Relaxed structures from a DFT study of pyrrole adsorbed on bare NiSi(010), in the setting Pnma, whose b is the shortest axis

They can include metastable forms and reference structures, such as a clean host or a free molecule. Learned potentials proposed many of the starting structures, and made any amorphous part.

A slab (C4H5NNi40Si40), relaxed in r2SCAN+rVV10 with the first 32 atoms held:
90
Lattice="10.1792 0 0 0 11.0949 0 0 0 28" pbc="T T F"
Si 4.181 0.468 5
Si 9.271 0.468 5
Si 1.636 2.305 5
Si 6.726 2.305 5
Ni 5.048 3.819 5
Ni 10.138 3.819 5
Ni 2.503 4.502 5
Ni 7.593 4.502 5
Si 4.181 6.016 5
Si 9.271 6.016 5
Si 1.636 7.853 5
Si 6.726 7.853 5
Ni 5.048 9.367 5
Ni 10.138 9.367 5
Ni 2.503 10.049 5
Ni 7.593 10.049 5
Ni 2.586 1.046 6.674
Ni 7.676 1.046 6.674
Ni 0.041 1.728 6.674
Ni 5.131 1.728 6.674
Si 3.453 3.242 6.674
Si 8.543 3.242 6.674
Si 0.908 5.079 6.674
Si 5.998 5.079 6.674
Ni 2.586 6.593 6.674
Ni 7.676 6.593 6.674
Ni 0.041 7.276 6.674
Ni 5.131 7.276 6.674
Si 3.453 8.79 6.674
Si 8.543 8.79 6.674
Si 0.908 10.627 6.674
Si 5.998 10.627 6.674
Si 4.169 0.43 8.293
Si 9.266 0.421 8.304
Si 1.625 2.35 8.31
Si 6.724 2.362 8.292
Ni 5.037 3.847 8.348
Ni 2.499 4.537 8.332
Ni 7.581 4.527 8.327
Si 9.271 6.023 8.337
Si 6.71 7.833 8.347
Si 1.636 7.857 8.334
Ni 5.041 9.337 8.348
Ni 2.493 10.037 8.336
Ni 10.11 3.847 8.385
Si 4.211 6.04 8.378
Ni 10.123 9.346 8.356
Ni 7.577 10.016 8.371
Ni 2.595 1.071 9.935
Ni 7.656 1.061 9.896
Ni 0.011 1.726 9.92
Ni 5.119 1.723 9.89
Si 3.43 3.222 9.974
Si 8.46 3.236 10.04
Si 0.923 5.113 10.044
Ni 2.587 6.619 10.01
Ni 7.687 6.59 10.008
Ni 0.04 7.265 10.024
Si 3.506 8.789 10.042
Si 0.922 10.677 9.983
Si 5.968 10.666 9.974
Si 6.066 5.034 10.091
Ni 5.171 7.23 10.141
Si 8.528 8.748 10.075
Ni 4.98 3.711 11.52
Ni 10.101 3.757 11.456
Ni 10.114 9.446 11.509
Ni 2.523 10.149 11.508
Ni 7.537 10.129 11.486
Si 9.279 0.458 11.581
Si 6.697 2.219 11.622
Si 1.632 2.293 11.608
Ni 2.435 4.421 11.558
Si 4.125 5.843 11.581
Si 9.252 5.877 11.616
Si 1.67 8.051 11.566
Ni 5.047 9.437 11.556
Si 4.273 0.499 11.652
Ni 7.512 4.368 11.774
Si 6.782 7.944 11.753
C 7.393 6.976 13.319
C 8.912 6.698 13.365
C 6.899 5.539 13.473
H 5.854 5.308 13.627
H 9.537 7.548 13.634
C 7.89 4.842 14.159
H 7.093 7.562 14.205
N 9.003 5.602 14.335
H 9.897 5.135 14.43
H 7.81 3.865 14.615

A slab (C4H5NNi40Si40), relaxed in r2SCAN+rVV10 with the first 32 atoms held:
90
Lattice="10.1792 0 0 0 11.0949 0 0 0 28" pbc="T T F"
Si 4.181 0.468 5
Si 9.271 0.468 5
Si 1.636 2.305 5
Si 6.726 2.305 5
Ni 5.048 3.819 5
Ni 10.138 3.819 5
Ni 2.503 4.502 5
Ni 7.593 4.502 5
Si 4.181 6.016 5
Si 9.271 6.016 5
Si 1.636 7.853 5
Si 6.726 7.853 5
Ni 5.048 9.367 5
Ni 10.138 9.367 5
Ni 2.503 10.049 5
Ni 7.593 10.049 5
Ni 2.586 1.046 6.674
Ni 7.676 1.046 6.674
Ni 0.041 1.728 6.674
Ni 5.131 1.728 6.674
Si 3.453 3.242 6.674
Si 8.543 3.242 6.674
Si 0.908 5.079 6.674
Si 5.998 5.079 6.674
Ni 2.586 6.593 6.674
Ni 7.676 6.593 6.674
Ni 0.041 7.276 6.674
Ni 5.131 7.276 6.674
Si 3.453 8.79 6.674
Si 8.543 8.79 6.674
Si 0.908 10.627 6.674
Si 5.998 10.627 6.674
Si 4.186 0.473 8.339
Si 1.623 2.287 8.347
Si 6.727 2.309 8.336
Ni 10.132 3.794 8.348
Ni 7.583 4.495 8.332
Si 4.173 5.977 8.314
Si 9.259 5.985 8.298
Si 1.635 7.899 8.299
Si 6.712 7.892 8.316
Ni 10.123 9.386 8.335
Ni 2.493 10.07 8.328
Ni 7.584 10.08 8.326
Si 9.291 0.487 8.366
Ni 5.036 3.801 8.355
Ni 2.489 4.472 8.381
Ni 5.022 9.392 8.387
Ni 2.562 6.615 9.931
Ni 7.685 6.623 9.946
Ni 0.025 7.277 9.906
Ni 5.098 7.275 9.943
Ni 2.603 1.03 10.003
Ni 7.688 1.068 10.009
Ni 5.143 1.713 10.027
Si 8.588 3.242 10.03
Si 0.874 5.122 9.982
Si 6.016 5.128 9.985
Si 3.376 8.795 10.045
Si 8.518 8.782 9.977
Si 6.021 10.659 10.045
Ni 0.071 1.682 10.117
Si 3.448 3.184 10.069
Si 0.939 10.595 10.055
Ni 5.037 3.881 11.504
Ni 2.446 4.547 11.478
Ni 7.611 4.589 11.512
Ni 5.012 9.324 11.469
Ni 10.061 9.29 11.524
Si 9.224 0.334 11.635
Si 6.78 2.483 11.58
Ni 10.127 3.878 11.55
Si 4.183 5.974 11.575
Si 1.589 7.808 11.628
Si 6.725 7.862 11.607
Ni 7.535 9.986 11.566
Si 4.197 0.351 11.655
Si 1.669 2.371 11.72
Si 9.355 6.037 11.656
Ni 2.398 9.974 11.704
C 2.299 1.411 13.287
C 3.822 1.22 13.387
N 1.909 11.057 13.41
H 4.388 2.135 13.547
H 0.921 10.918 13.605
H 1.941 1.929 14.192
C 3.927 0.161 14.432
C 2.801 10.534 14.408
H 2.544 9.614 14.912
H 4.818 11.02 14.993

A slab (C4H5NNi40Si40), relaxed in r2SCAN+rVV10 with the first 32 atoms held:
90
Lattice="10.1792 0 0 0 11.0949 0 0 0 28" pbc="T T F"
Si 4.181 0.468 5
Si 9.271 0.468 5
Si 1.636 2.305 5
Si 6.726 2.305 5
Ni 5.048 3.819 5
Ni 10.138 3.819 5
Ni 2.503 4.502 5
Ni 7.593 4.502 5
Si 4.181 6.016 5
Si 9.271 6.016 5
Si 1.636 7.853 5
Si 6.726 7.853 5
Ni 5.048 9.367 5
Ni 10.138 9.367 5
Ni 2.503 10.049 5
Ni 7.593 10.049 5
Ni 2.586 1.046 6.674
Ni 7.676 1.046 6.674
Ni 0.041 1.728 6.674
Ni 5.131 1.728 6.674
Si 3.453 3.242 6.674
Si 8.543 3.242 6.674
Si 0.908 5.079 6.674
Si 5.998 5.079 6.674
Ni 2.586 6.593 6.674
Ni 7.676 6.593 6.674
Ni 0.041 7.276 6.674
Ni 5.131 7.276 6.674
Si 3.453 8.79 6.674
Si 8.543 8.79 6.674
Si 0.908 10.627 6.674
Si 5.998 10.627 6.674
Si 9.258 5.923 8.244
Si 1.631 2.286 8.349
Ni 7.563 4.455 8.334
Si 4.191 5.946 8.289
Si 1.657 7.95 8.267
Si 6.693 7.922 8.271
Ni 2.497 10.099 8.348
Ni 7.588 10.101 8.334
Si 4.186 0.514 8.371
Si 9.266 0.516 8.376
Si 6.726 2.247 8.401
Ni 5.037 3.768 8.359
Ni 10.121 3.772 8.351
Ni 2.494 4.462 8.371
Ni 5.016 9.418 8.388
Ni 10.129 9.423 8.364
Ni 2.588 6.617 9.843
Ni 7.667 6.596 9.811
Ni 0.042 7.26 9.761
Si 0.886 5.148 9.939
Ni 5.114 7.256 9.89
Si 8.504 8.724 9.914
Ni 2.569 1.075 10.049
Si 5.98 5.11 9.972
Ni 0.041 1.715 10.082
Ni 5.126 1.703 10.14
Si 3.443 3.235 10.12
Si 8.564 3.276 10.076
Si 3.386 8.782 10.066
Si 0.95 10.604 10.11
Si 6.107 10.62 10.064
Ni 7.705 1.101 10.2
Si 4.145 0.103 11.433
Ni 10.071 9.134 11.433
Ni 10.075 4.039 11.536
Ni 2.427 4.651 11.501
Ni 7.585 4.714 11.521
Ni 5.108 9.195 11.464
Ni 4.995 3.954 11.575
Si 4.193 6.085 11.613
Si 9.327 6.232 11.622
Si 1.628 7.698 11.603
Si 6.856 7.717 11.637
Ni 7.612 9.89 11.562
Si 9.355 0.262 11.708
Si 1.549 2.487 11.701
Si 6.741 2.586 11.667
Ni 2.38 9.921 11.819
C 1.407 1.43 13.326
C 10.167 0.793 13.414
C 2.319 0.235 13.53
H 3.328 0.382 13.897
H 9.469 1.446 13.945
C 1.541 10.299 14.058
H 1.549 2.125 14.165
H 9.708 9.933 14.169
N 0.239 10.658 14.187
H 1.892 9.374 14.494

A slab (C4H5NNi40Si40), relaxed in rev-vdW-DF2 with the first 32 atoms held:
90
Lattice="10.2708 0 0 0 11.1947 0 0 0 28.252" pbc="T T F"
Si 4.219 0.472 5.045
Si 9.354 0.472 5.045
Si 1.651 2.326 5.045
Si 6.787 2.326 5.045
Ni 5.093 3.853 5.045
Ni 10.229 3.853 5.045
Ni 2.526 4.543 5.045
Ni 7.661 4.543 5.045
Si 4.219 6.07 5.045
Si 9.354 6.07 5.045
Si 1.651 7.924 5.045
Si 6.787 7.924 5.045
Ni 5.093 9.451 5.045
Ni 10.229 9.451 5.045
Ni 2.526 10.139 5.045
Ni 7.661 10.139 5.045
Ni 2.609 1.055 6.734
Ni 7.745 1.055 6.734
Ni 0.041 1.744 6.734
Ni 5.177 1.744 6.734
Si 3.484 3.271 6.734
Si 8.62 3.271 6.734
Si 0.916 5.125 6.734
Si 6.052 5.125 6.734
Ni 2.609 6.652 6.734
Ni 7.745 6.652 6.734
Ni 0.041 7.341 6.734
Ni 5.177 7.341 6.734
Si 3.484 8.869 6.734
Si 8.62 8.869 6.734
Si 0.916 10.723 6.734
Si 6.052 10.723 6.734
Si 9.355 5.95 8.302
Si 4.174 5.984 8.347
Si 1.681 8.01 8.339
Si 6.731 8.03 8.305
Si 9.329 0.495 8.409
Ni 5.076 3.788 8.427
Ni 10.225 3.793 8.413
Ni 7.64 4.476 8.417
Ni 5.051 9.521 8.425
Ni 10.219 9.506 8.413
Ni 2.519 10.198 8.434
Ni 7.628 10.2 8.419
Si 4.2 0.565 8.498
Si 1.653 2.259 8.464
Si 6.77 2.273 8.459
Ni 2.492 4.462 8.497
Ni 7.726 6.677 9.771
Ni 0.05 7.341 9.791
Ni 5.15 7.305 9.92
Si 6.035 5.157 10.007
Ni 2.592 6.655 9.973
Si 8.594 8.797 9.972
Ni 0.007 1.689 10.113
Si 0.823 5.185 10.105
Si 3.476 8.829 10.059
Ni 7.753 1.101 10.193
Si 3.559 3.248 10.218
Si 8.739 3.379 10.204
Si 0.924 10.671 10.203
Si 6.089 10.72 10.175
Ni 2.574 1.083 10.283
Ni 5.22 1.695 10.313
Ni 7.646 4.891 11.542
Ni 2.458 4.633 11.579
Ni 10.141 9.162 11.592
Ni 5.104 9.263 11.597
Ni 7.608 9.892 11.622
Si 9.305 0.192 11.698
Si 1.396 2.578 11.703
Ni 5.173 3.948 11.676
Si 4.275 6.071 11.69
Si 9.322 6.519 11.694
Si 6.833 7.691 11.679
Si 1.711 7.822 11.738
Ni 2.477 9.98 11.679
Si 4.214 0.194 11.786
Si 7.056 2.595 11.871
Ni 10.098 4.299 11.97
C 9.482 1.229 13.321
N 0.525 2.02 13.445
C 8.313 2.26 13.434
C 9.021 3.557 13.712
C 0.131 3.406 13.795
H 9.46 0.542 14.182
H 1.133 1.589 14.152
H 8.501 4.405 14.155
H 7.666 1.995 14.289
H 0.84 4.003 14.366

A slab (C4H5NNi40Si40), relaxed in vdW-DF2 with the first 32 atoms held:
90
Lattice="10.5823 0 0 0 11.5342 0 0 0 29.1088" pbc="T T F"
Si 4.347 0.486 5.198
Si 9.638 0.486 5.198
Si 1.701 2.396 5.198
Si 6.992 2.396 5.198
Ni 5.248 3.97 5.198
Ni 10.54 3.97 5.198
Ni 2.602 4.68 5.198
Ni 7.894 4.68 5.198
Si 4.347 6.254 5.198
Si 9.638 6.254 5.198
Si 1.701 8.164 5.198
Si 6.992 8.164 5.198
Ni 5.248 9.738 5.198
Ni 10.54 9.738 5.198
Ni 2.602 10.447 5.198
Ni 7.894 10.447 5.198
Ni 2.688 1.087 6.938
Ni 7.98 1.087 6.938
Ni 0.043 1.796 6.938
Ni 5.334 1.796 6.938
Si 3.59 3.37 6.938
Si 8.881 3.37 6.938
Si 0.944 5.28 6.938
Si 6.236 5.28 6.938
Ni 2.688 6.854 6.938
Ni 7.98 6.854 6.938
Ni 0.043 7.564 6.938
Ni 5.334 7.564 6.938
Si 3.59 9.138 6.938
Si 8.881 9.138 6.938
Si 0.944 11.048 6.938
Si 6.236 11.048 6.938
Si 9.611 0.47 8.643
Si 1.662 2.427 8.623
Si 4.282 6.236 8.635
Si 9.613 6.21 8.638
Si 6.955 8.199 8.621
Ni 2.615 10.427 8.646
Si 4.352 0.476 8.657
Si 6.962 2.41 8.652
Ni 5.252 3.987 8.654
Ni 10.541 3.994 8.657
Ni 2.589 4.645 8.667
Ni 7.901 4.633 8.698
Si 1.673 8.188 8.654
Ni 5.245 9.771 8.653
Ni 10.55 9.778 8.701
Ni 7.901 10.428 8.663
Ni 2.703 1.13 10.294
Si 6.201 5.368 10.332
Ni 7.945 6.898 10.314
Ni 5.278 7.536 10.332
Ni 7.964 1.138 10.381
Ni 0.049 1.754 10.37
Si 3.652 3.325 10.368
Si 8.949 3.31 10.44
Ni 2.626 6.907 10.41
Ni 0.015 7.504 10.364
Si 3.582 9.102 10.384
Si 8.891 9.052 10.354
Si 0.989 11.126 10.404
Si 6.255 11.098 10.384
Ni 5.334 1.731 10.483
Si 0.927 5.276 10.466
Ni 7.828 4.715 11.778
Ni 7.861 10.37 11.847
Ni 5.244 4.027 11.895
Ni 2.633 4.661 11.895
Ni 5.223 9.752 11.887
Ni 10.479 9.809 11.86
Ni 2.573 10.43 11.935
Si 1.788 2.521 11.967
Si 9.592 6.143 12.036
Si 6.956 8.244 12.049
Si 4.321 0.364 12.12
Si 9.538 0.436 12.079
Si 7.006 2.53 12.117
Ni 10.511 3.959 12.115
Si 4.354 6.167 12.065
Si 1.629 8.309 12.068
C 9.223 1.44 13.745
C 7.723 1.875 13.859
N 9.954 2.762 13.987
H 7.094 1.052 14.205
H 0.278 2.6 14.422
H 9.461 0.777 14.588
C 7.809 3.048 14.808
C 9.063 3.52 14.848
H 6.955 3.515 15.277
H 9.445 4.406 15.331
